Relaxed crystal structures

PrPd2Bi2 (P4/nmm), relaxed in r2SCAN:
{"group": "P4/nmm", "origin": 2, "cell": {"a": 4.748, "c": 10.947}, "sites": [["Pr", "2c", 0.25, 0.25, 0.228], ["Pd", "2a", 0.75, 0.25, 0], ["Pd", "2c", 0.25, 0.25, 0.6314], ["Bi", "2b", 0.75, 0.25, 0.5], ["Bi", "2c", 0.25, 0.25, 0.8725]]}

PrPd2In7 (I4/mmm), relaxed in r2SCAN:
{"group": "I4/mmm", "cell": {"a": 4.637, "c": 21.815}, "sites": [["Pr", "2b", 0, 0, 0.5], ["Pd", "4e", 0, 0, 0.3261], ["In", "2a", 0, 0, 0], ["In", "4d", 0, 0.5, 0.25], ["In", "8g", 0, 0.5, 0.1082]]}

PrPd3Te4 (Pm-3n), relaxed in r2SCAN:
{"group": "Pm-3n", "cell": {"a": 7.551}, "sites": [["Pr", "2a", 0, 0, 0], ["Pd", "6d", 0.25, 0.5, 0], ["Te", "8e", 0.25, 0.25, 0.25]]}

Ca3PrPd2Zn2 (P4/mmm), relaxed in r2SCAN:
{"group": "P4/mmm", "cell": {"a": 3.587, "c": 14.4}, "sites": [["Pr", "1a", 0, 0, 0], ["Zn", "2h", 0.5, 0.5, 0.1331], ["Ca", "2g", 0, 0, 0.2651], ["Pd", "2h", 0.5, 0.5, 0.3834], ["Ca", "1b", 0, 0, 0.5]]}

Ca3PrPd2Hg2 (P4/mmm), relaxed in r2SCAN:
{"group": "P4/mmm", "cell": {"a": 3.626, "c": 14.862}, "sites": [["Pr", "1a", 0, 0, 0], ["Hg", "2h", 0.5, 0.5, 0.1387], ["Ca", "2g", 0, 0, 0.2729], ["Pd", "2h", 0.5, 0.5, 0.389], ["Ca", "1b", 0, 0, 0.5]]}

PrMg2PdPb (I4/mmm), relaxed in r2SCAN:
{"group": "I4/mmm", "cell": {"a": 4.531, "c": 22.795}, "sites": [["Pr", "4e", 0, 0, 0.3125], ["Pb", "4e", 0, 0, 0.1647], ["Mg", "8g", 0, 0.5, 0.068], ["Pd", "2a", 0, 0, 0], ["Pd", "2b", 0, 0, 0.5]]}

PrMg4Pd2Pb (I4/mmm), relaxed in r2SCAN:
{"group": "I4/mmm", "cell": {"a": 4.492, "c": 35.445}, "sites": [["Pr", "4e", 0, 0, 0.2864], ["Pb", "4e", 0, 0, 0.1903], ["Mg", "8g", 0, 0.5, 0.0449], ["Mg", "8g", 0, 0.5, 0.131], ["Pd", "4e", 0, 0, 0.0877], ["Pd", "2a", 0, 0, 0], ["Pd", "2b", 0, 0, 0.5]]}

PrMg2PdSn (I4/mmm), relaxed in r2SCAN:
{"group": "I4/mmm", "cell": {"a": 4.498, "c": 22.647}, "sites": [["Pr", "4e", 0, 0, 0.3109], ["Sn", "4e", 0, 0, 0.1633], ["Mg", "8g", 0, 0.5, 0.0693], ["Pd", "2a", 0, 0, 0], ["Pd", "2b", 0, 0, 0.5]]}

PrMg2PdSb (I4/mmm), relaxed in r2SCAN:
{"group": "I4/mmm", "cell": {"a": 4.472, "c": 22.797}, "sites": [["Pr", "4e", 0, 0, 0.3085], ["Sb", "4e", 0, 0, 0.1655], ["Mg", "8g", 0, 0.5, 0.0679], ["Pd", "2a", 0, 0, 0], ["Pd", "2b", 0, 0, 0.5]]}

PrMg2PdGe (I4/mmm), relaxed in r2SCAN:
{"group": "I4/mmm", "cell": {"a": 4.324, "c": 22.329}, "sites": [["Pr", "4e", 0, 0, 0.307], ["Ge", "4e", 0, 0, 0.1637], ["Mg", "8g", 0, 0.5, 0.0745], ["Pd", "2a", 0, 0, 0], ["Pd", "2b", 0, 0, 0.5]]}

PrMg2PdSi (I4/mmm), relaxed in r2SCAN:
{"group": "I4/mmm", "cell": {"a": 4.306, "c": 22.23}, "sites": [["Pr", "4e", 0, 0, 0.3062], ["Si", "4e", 0, 0, 0.1627], ["Mg", "8g", 0, 0.5, 0.0754], ["Pd", "2a", 0, 0, 0], ["Pd", "2b", 0, 0, 0.5]]}

Ca4PrPd2Cd3 (P4/mmm), relaxed in r2SCAN:
{"group": "P4/mmm", "cell": {"a": 3.645, "c": 19.092}, "sites": [["Pr", "1a", 0, 0, 0], ["Cd", "2h", 0.5, 0.5, 0.111], ["Ca", "2g", 0, 0, 0.219], ["Pd", "2h", 0.5, 0.5, 0.3069], ["Ca", "2g", 0, 0, 0.3953], ["Cd", "1d", 0.5, 0.5, 0.5]]}

PrMg2PdSn (I4/mmm), relaxed in PBEsol:
{"group": "I4/mmm", "cell": {"a": 4.458, "c": 22.481}, "sites": [["Pr", "4e", 0, 0, 0.3101], ["Sn", "4e", 0, 0, 0.1647], ["Mg", "8g", 0, 0.5, 0.0704], ["Pd", "2a", 0, 0, 0], ["Pd", "2b", 0, 0, 0.5]]}
